Relaxed surfaces of Ta3C2 (P-3m1)

Miller indices refer to the conventional cell with roughly a = 3.1 Å, c = 30.2 Å. A slab's termination, or an adsorbate's site, needn't be the most stable one. Unless it was free, the lattice is the bulk crystal's, which may come from another functional.

A (0001) slab (8 C and 12 Ta atoms), relaxed in r2SCAN:
20
Lattice="3.1261 0 0 -1.563 2.7072 0 0 0 42.5442" pbc="T T F"
Ta 0 1.805 7.472
C 1.563 0.902 8.681
Ta 0 0 9.914
Ta 0 1.805 12.39
C 1.563 0.902 13.597
Ta 0 0 14.881
C 0 1.805 16.213
Ta 1.563 0.902 17.546
C 0 0 18.831
Ta 0 1.805 20.035
Ta 1.563 0.902 22.509
C 0 0 23.713
Ta 0 1.805 24.998
C 1.563 0.902 26.332
Ta 0 0 27.663
C 0 1.805 28.947
Ta 1.563 0.902 30.154
Ta 0 0 32.631
C 0 1.805 33.863
Ta 1.563 0.902 35.072

A (0001) slab with F added as an adsorbate (32 C, 1 F and 48 Ta atoms), relaxed in r2SCAN with the first 40 atoms held:
81
Lattice="6.2521 0 0 -3.1261 5.4145 0 0 0 42.5442" pbc="T T F"
Ta 0 1.805 6.222
Ta 3.126 1.805 6.222
Ta -1.563 4.512 6.222
Ta 1.563 4.512 6.222
C 1.563 0.902 7.431
C 4.689 0.902 7.431
C 0 3.61 7.431
C 3.126 3.61 7.431
Ta 0 0 8.664
Ta 3.126 0 8.664
Ta -1.563 2.707 8.664
Ta 1.563 2.707 8.664
Ta 0 1.805 11.14
Ta 3.126 1.805 11.14
Ta -1.563 4.512 11.14
Ta 1.563 4.512 11.14
C 1.563 0.902 12.347
C 4.689 0.902 12.347
C 0 3.61 12.347
C 3.126 3.61 12.347
Ta 0 0 13.631
Ta 3.126 0 13.631
Ta -1.563 2.707 13.631
Ta 1.563 2.707 13.631
C 0 1.805 14.963
C 3.126 1.805 14.963
C -1.563 4.512 14.963
C 1.563 4.512 14.963
Ta 1.563 0.902 16.296
Ta 4.689 0.902 16.296
Ta 0 3.61 16.296
Ta 3.126 3.61 16.296
C 0 0 17.581
C 3.126 0 17.581
C -1.563 2.707 17.581
C 1.563 2.707 17.581
Ta 0 1.805 18.785
Ta 3.126 1.805 18.785
Ta -1.563 4.512 18.785
Ta 1.563 4.512 18.785
Ta 1.563 0.902 21.258
Ta 4.689 0.902 21.258
Ta 0 3.61 21.257
Ta 3.126 3.61 21.258
C 0 0 22.463
C 3.126 0 22.462
C -1.563 2.707 22.462
C 1.563 2.707 22.462
Ta 0 1.805 23.75
Ta -1.563 4.512 23.75
Ta 1.563 4.512 23.75
Ta 3.126 1.805 23.75
C 1.563 0.902 25.08
C 4.689 0.902 25.08
C 0 3.61 25.08
C 3.126 3.61 25.08
Ta 0 0 26.414
Ta 3.126 0 26.413
Ta -1.563 2.707 26.413
Ta 1.563 2.707 26.413
C 0 1.804 27.694
C 3.126 1.805 27.696
C -1.564 4.512 27.694
C 1.564 4.512 27.694
Ta 1.562 0.902 28.903
Ta 4.69 0.902 28.903
Ta 0 3.61 28.895
Ta 3.126 3.611 28.903
Ta 0 0 31.386
Ta -1.561 2.709 31.375
Ta 1.561 2.709 31.375
Ta 0 5.412 31.375
C 3.126 1.805 32.528
C 0 1.799 32.625
C -1.568 4.515 32.625
C 1.568 4.515 32.625
Ta 1.614 0.932 33.805
Ta 4.638 0.932 33.805
Ta 0 3.61 33.792
Ta 3.126 3.551 33.805
F 0 0 35.075

A (0001) slab with F added as an adsorbate (32 C, 1 F and 48 Ta atoms), relaxed in r2SCAN with the first 40 atoms held:
81
Lattice="6.2521 0 0 -3.1261 5.4145 0 0 0 42.5442" pbc="T T F"
Ta 0 1.805 6.222
Ta 3.126 1.805 6.222
Ta -1.563 4.512 6.222
Ta 1.563 4.512 6.222
C 1.563 0.902 7.431
C 4.689 0.902 7.431
C 0 3.61 7.431
C 3.126 3.61 7.431
Ta 0 0 8.664
Ta 3.126 0 8.664
Ta -1.563 2.707 8.664
Ta 1.563 2.707 8.664
Ta 0 1.805 11.14
Ta 3.126 1.805 11.14
Ta -1.563 4.512 11.14
Ta 1.563 4.512 11.14
C 1.563 0.902 12.347
C 4.689 0.902 12.347
C 0 3.61 12.347
C 3.126 3.61 12.347
Ta 0 0 13.631
Ta 3.126 0 13.631
Ta -1.563 2.707 13.631
Ta 1.563 2.707 13.631
C 0 1.805 14.963
C 3.126 1.805 14.963
C -1.563 4.512 14.963
C 1.563 4.512 14.963
Ta 1.563 0.902 16.296
Ta 4.689 0.902 16.296
Ta 0 3.61 16.296
Ta 3.126 3.61 16.296
C 0 0 17.581
C 3.126 0 17.581
C -1.563 2.707 17.581
C 1.563 2.707 17.581
Ta 0 1.805 18.785
Ta 3.126 1.805 18.785
Ta -1.563 4.512 18.785
Ta 1.563 4.512 18.785
Ta 1.563 0.902 21.261
Ta 4.689 0.902 21.261
Ta 0 3.61 21.261
Ta 3.126 3.61 21.26
C 0 0 22.464
C 3.126 0 22.464
C -1.563 2.707 22.464
C 1.563 2.707 22.464
Ta 0 1.805 23.752
Ta 3.126 1.805 23.751
Ta -1.563 4.512 23.751
Ta 1.563 4.512 23.751
C 1.563 0.902 25.085
C 4.689 0.902 25.085
C 0 3.61 25.085
C 3.126 3.61 25.085
Ta 3.126 0 26.412
Ta -1.564 2.708 26.415
Ta 1.564 2.708 26.415
Ta -3.126 5.414 26.415
C 0 1.805 27.698
C 3.126 1.804 27.699
C -1.562 4.513 27.699
C 1.562 4.513 27.699
Ta 1.563 0.903 28.908
Ta 4.69 0.903 28.908
Ta 0 3.609 28.908
Ta 3.126 3.61 28.909
Ta 3.126 0 31.363
Ta 1.571 2.712 31.368
Ta 4.681 2.712 31.368
Ta 3.126 5.405 31.368
C 0 1.805 32.567
C 3.126 1.805 32.61
C -1.563 4.512 32.61
C 1.563 4.512 32.61
Ta 1.562 0.903 33.824
Ta 4.69 0.903 33.824
Ta 0 3.609 33.824
Ta 3.126 3.61 33.806
F 0 1.805 35.192

A (0001) slab with F added as an adsorbate (32 C, 1 F and 48 Ta atoms), relaxed in r2SCAN with the first 40 atoms held:
81
Lattice="6.2521 0 0 -3.1261 5.4145 0 0 0 42.5442" pbc="T T F"
Ta 0 1.805 6.222
Ta 3.126 1.805 6.222
Ta -1.563 4.512 6.222
Ta 1.563 4.512 6.222
C 1.563 0.902 7.431
C 4.689 0.902 7.431
C 0 3.61 7.431
C 3.126 3.61 7.431
Ta 0 0 8.664
Ta 3.126 0 8.664
Ta -1.563 2.707 8.664
Ta 1.563 2.707 8.664
Ta 0 1.805 11.14
Ta 3.126 1.805 11.14
Ta -1.563 4.512 11.14
Ta 1.563 4.512 11.14
C 1.563 0.902 12.347
C 4.689 0.902 12.347
C 0 3.61 12.347
C 3.126 3.61 12.347
Ta 0 0 13.631
Ta 3.126 0 13.631
Ta -1.563 2.707 13.631
Ta 1.563 2.707 13.631
C 0 1.805 14.963
C 3.126 1.805 14.963
C -1.563 4.512 14.963
C 1.563 4.512 14.963
Ta 1.563 0.902 16.296
Ta 4.689 0.902 16.296
Ta 0 3.61 16.296
Ta 3.126 3.61 16.296
C 0 0 17.581
C 3.126 0 17.581
C -1.563 2.707 17.581
C 1.563 2.707 17.581
Ta 0 1.805 18.785
Ta 3.126 1.805 18.785
Ta -1.563 4.512 18.785
Ta 1.563 4.512 18.785
Ta 1.563 0.902 21.258
Ta 4.689 0.902 21.257
Ta 0.001 3.61 21.257
Ta 3.126 3.61 21.257
C 0 0 22.462
C 3.126 0 22.462
C -1.563 2.707 22.462
C 1.563 2.707 22.462
Ta 1.563 4.512 23.75
Ta 0 1.805 23.75
Ta 3.126 1.805 23.75
Ta -1.563 4.512 23.75
C 1.563 0.902 25.079
C 4.689 0.903 25.078
C 0 3.609 25.078
C 3.127 3.609 25.078
Ta 0.001 0.001 26.41
Ta 3.125 0.001 26.41
Ta -1.563 2.707 26.411
Ta 1.563 2.706 26.41
C 0 1.805 27.694
C 3.126 1.805 27.694
C -1.563 4.512 27.694
C 1.563 4.512 27.695
Ta 1.563 0.902 28.899
Ta 4.689 0.903 28.901
Ta -0.001 3.609 28.901
Ta 3.127 3.609 28.902
Ta -1.563 2.707 31.345
Ta 0.012 0.007 31.382
Ta 3.114 0.007 31.382
Ta 1.563 2.693 31.382
C 0 1.805 32.608
C 3.126 1.805 32.608
C -1.563 4.512 32.608
C 1.563 4.512 32.571
Ta 4.689 0.892 33.769
Ta 0.009 3.615 33.769
Ta 3.117 3.615 33.769
Ta 1.563 0.903 34.015
F 1.56 0.904 35.9
